Relaxed structures: F-43m ZnS(100) on Fm-3m MnSe(100)

4 cells of ZnS(100) on 2 of MnSe(100), with [01-1] along [01-1]; the film is strained by +0.6% and +0.5% in the plane and −0.6% along its normal. The learned potential PET-MAD placed the film on the substrate, for up to three pairs of terminations. DFT then relaxed up to 6 Å on each side of the interface, with the rest of the substrate held and the rest of the film rigid, and the same atoms of each slab alone.

The strained slab of F-43m ZnS(100) alone (28 S and 28 Zn atoms), relaxed in r2SCAN+rVV10:
56
Lattice="0 7.63 0 -7.6391 0 0 0 0 30.24" pbc="T T F"
Zn -5.724 3.809 6.868
Zn -1.904 7.625 6.869
S -3.613 3.81 7.058
S -0.196 3.81 7.063
S -7.432 7.625 7.058
S -4.015 7.625 7.063
Zn -7.631 1.902 8.439
Zn -3.812 1.904 8.439
Zn -7.632 5.719 8.439
Zn -3.812 5.716 8.439
S -5.722 1.916 9.788
S -1.902 1.887 9.788
S -5.722 5.702 9.788
S -1.902 5.731 9.789
Zn -5.719 3.809 11.132
Zn -1.899 3.808 11.111
Zn -5.719 7.623 11.111
Zn -1.899 7.625 11.132
S -7.629 3.807 12.453
S -3.809 3.807 12.453
S -7.629 7.622 12.453
S -3.809 7.622 12.453
Zn -7.629 1.9 13.787
Zn -3.809 1.9 13.787
Zn -7.629 5.715 13.787
Zn -3.809 5.715 13.787
S -5.719 1.9 15.122
S -1.9 1.9 15.122
S -5.719 5.715 15.122
S -1.9 5.715 15.122
Zn -5.719 3.807 16.457
Zn -1.9 3.807 16.457
Zn -5.719 7.622 16.457
Zn -1.9 7.622 16.457
S -7.629 3.807 17.792
S -3.809 3.807 17.792
S -7.629 7.622 17.792
S -3.809 7.622 17.792
Zn -7.627 1.9 19.106
Zn -3.807 1.9 19.127
Zn -7.627 5.715 19.127
Zn -3.808 5.715 19.106
S -5.734 1.9 20.457
S -1.883 1.9 20.457
S -5.703 5.715 20.457
S -1.914 5.715 20.457
Zn -5.718 3.807 21.803
Zn -1.9 3.807 21.803
Zn -5.719 7.622 21.803
Zn -1.899 7.622 21.803
S -3.81 0.195 23.181
S -3.809 3.605 23.181
S -7.629 4.01 23.181
S -7.629 7.42 23.181
Zn -7.634 1.901 23.372
Zn -3.814 5.716 23.372

The interface (36 Mn, 28 S, 36 Se and 28 Zn atoms), relaxed in r2SCAN+rVV10:
128
Lattice="0 7.63 0 -7.6391 0 0 0 0 57.6" pbc="T T F"
Se -5.731 1.881 7.021
Se -1.911 1.881 7.021
Se -5.731 5.695 7.021
Se -1.912 5.695 7.021
Mn -3.822 3.79 7.244
Mn -0.002 3.79 7.244
Mn -3.822 7.606 7.244
Mn -0.003 7.606 7.244
Mn -5.729 1.881 9.772
Mn -1.909 1.881 9.772
Mn -5.729 5.696 9.773
Mn -1.909 5.696 9.773
Se -3.82 3.786 9.881
Se 0 3.786 9.881
Se -3.82 7.6 9.882
Se 0 7.6 9.882
Se -5.729 1.88 12.588
Se -1.91 1.88 12.588
Mn -3.82 3.788 12.588
Mn 0 3.788 12.588
Se -5.729 5.695 12.588
Se -1.91 5.695 12.588
Mn -3.82 7.603 12.588
Mn 0 7.603 12.588
Mn -5.729 1.885 15.287
Mn -1.91 1.885 15.287
Se -3.82 3.792 15.287
Se 0 3.792 15.287
Mn -5.729 5.7 15.287
Mn -1.91 5.7 15.287
Se -3.82 7.607 15.287
Se 0 7.607 15.287
Se -5.729 1.889 17.986
Se -1.91 1.889 17.986
Mn -3.82 3.797 17.986
Mn 0 3.797 17.986
Se -5.729 5.704 17.986
Se -1.91 5.704 17.986
Mn -3.82 7.612 17.986
Mn 0 7.612 17.986
Mn -5.729 1.894 20.686
Mn -1.91 1.894 20.686
Se -3.82 3.801 20.686
Se 0 3.801 20.686
Mn -5.729 5.709 20.686
Mn -1.91 5.709 20.686
Se -3.82 7.616 20.686
Se 0 7.616 20.686
Se -5.729 1.898 23.385
Se -1.91 1.898 23.385
Mn -3.82 3.806 23.385
Mn 0 3.806 23.385
Se -5.729 5.713 23.385
Se -1.91 5.713 23.385
Mn -3.82 7.621 23.385
Mn 0 7.621 23.385
Se -3.814 3.795 26.116
Se 0 3.791 26.065
Se -7.633 7.61 26.116
Se -3.82 7.606 26.065
Mn -5.718 1.88 26.196
Mn -1.916 1.873 26.199
Mn -5.735 5.688 26.199
Mn -1.898 5.695 26.196
Mn -3.825 0.033 28.631
Mn -0.006 3.848 28.632
Mn -0.009 0.015 28.815
Mn -3.828 3.83 28.815
Se -5.727 1.917 28.9
Se -1.904 1.902 28.901
Se -5.724 5.717 28.901
Se -1.908 5.732 28.899
S -3.449 3.807 31.511
S -7.271 7.623 31.511
Zn 0 1.479 33.06
Zn -3.821 2.316 33.055
Zn -3.821 5.293 33.06
Zn -0.003 6.132 33.056
S -5.695 1.913 34.335
S -1.877 1.881 34.335
S -5.697 5.695 34.334
S -1.876 5.729 34.336
Zn -5.685 3.804 35.703
Zn -1.825 3.804 35.666
Zn -5.644 7.619 35.666
Zn -1.865 7.62 35.703
S -7.586 3.804 37.027
S -3.749 3.804 37.011
S -7.568 7.619 37.011
S -3.766 7.619 37.027
Zn -7.579 1.896 38.354
Zn -3.759 1.896 38.354
Zn -7.579 5.711 38.354
Zn -3.759 5.711 38.354
S -5.669 1.896 39.688
S -1.849 1.896 39.688
S -5.669 5.711 39.688
S -1.849 5.711 39.688
Zn -5.669 3.804 41.023
Zn -1.849 3.804 41.023
Zn -5.669 7.619 41.023
Zn -1.849 7.619 41.023
S -7.579 3.804 42.358
S -3.759 3.804 42.358
S -7.579 7.619 42.358
S -3.759 7.619 42.358
Zn -7.579 1.896 43.693
Zn -3.759 1.896 43.693
Zn -7.579 5.711 43.693
Zn -3.759 5.711 43.693
S -5.67 1.896 45.039
S -1.85 1.898 45.011
S -5.669 5.713 45.011
S -1.85 5.711 45.039
Zn -1.85 0.015 46.356
Zn -5.67 3.83 46.356
Zn -1.849 3.777 46.361
Zn -5.669 7.593 46.361
S -7.577 3.805 47.704
S -3.762 3.807 47.703
S -7.582 7.622 47.703
S -3.757 7.62 47.704
Zn -7.123 1.898 48.958
Zn -4.222 1.901 48.951
Zn -3.304 5.713 48.958
Zn -0.402 5.716 48.951
S -5.669 1.893 50.562
S -1.849 5.708 50.562

The strained slab of F-43m ZnS(100) alone (28 S and 28 Zn atoms), relaxed in r2SCAN+rVV10:
56
Lattice="0 7.63 0 -7.6391 0 0 0 0 33.6" pbc="T T F"
S -3.764 3.803 7.24
S -7.585 7.619 7.241
Zn -7.583 1.432 8.859
Zn -3.763 2.361 8.859
Zn -3.763 5.247 8.859
Zn -7.583 6.176 8.86
S -5.673 1.896 10.116
S -1.853 1.896 10.116
S -5.672 5.712 10.116
S -1.854 5.711 10.116
Zn -5.697 3.804 11.464
Zn -1.827 3.804 11.464
Zn -5.646 7.619 11.463
Zn -1.877 7.619 11.464
S -7.581 3.803 12.807
S -3.762 3.803 12.785
S -7.581 7.618 12.785
S -3.762 7.618 12.807
Zn -7.579 1.895 14.13
Zn -3.76 1.895 14.13
Zn -7.579 5.71 14.13
Zn -3.76 5.71 14.13
S -5.669 1.895 15.464
S -1.85 1.895 15.464
S -5.669 5.71 15.464
S -1.85 5.71 15.464
Zn -5.669 3.803 16.799
Zn -1.85 3.803 16.799
Zn -5.669 7.618 16.799
Zn -1.85 7.618 16.799
S -7.579 3.803 18.134
S -3.76 3.803 18.134
S -7.579 7.618 18.134
S -3.76 7.618 18.134
Zn -7.579 1.895 19.469
Zn -3.76 1.895 19.469
Zn -7.579 5.71 19.469
Zn -3.76 5.71 19.469
S -5.67 1.895 20.815
S -1.85 1.897 20.787
S -5.67 5.712 20.787
S -1.85 5.71 20.815
Zn -1.85 0.014 22.132
Zn -5.67 3.829 22.132
Zn -1.85 3.776 22.137
Zn -5.669 7.591 22.137
S -7.577 3.804 23.48
S -3.762 3.806 23.479
S -7.582 7.621 23.479
S -3.758 7.619 23.48
Zn -7.124 1.897 24.734
Zn -4.222 1.899 24.727
Zn -3.304 5.712 24.734
Zn -0.403 5.715 24.727
S -5.669 1.892 26.338
S -1.85 5.707 26.338
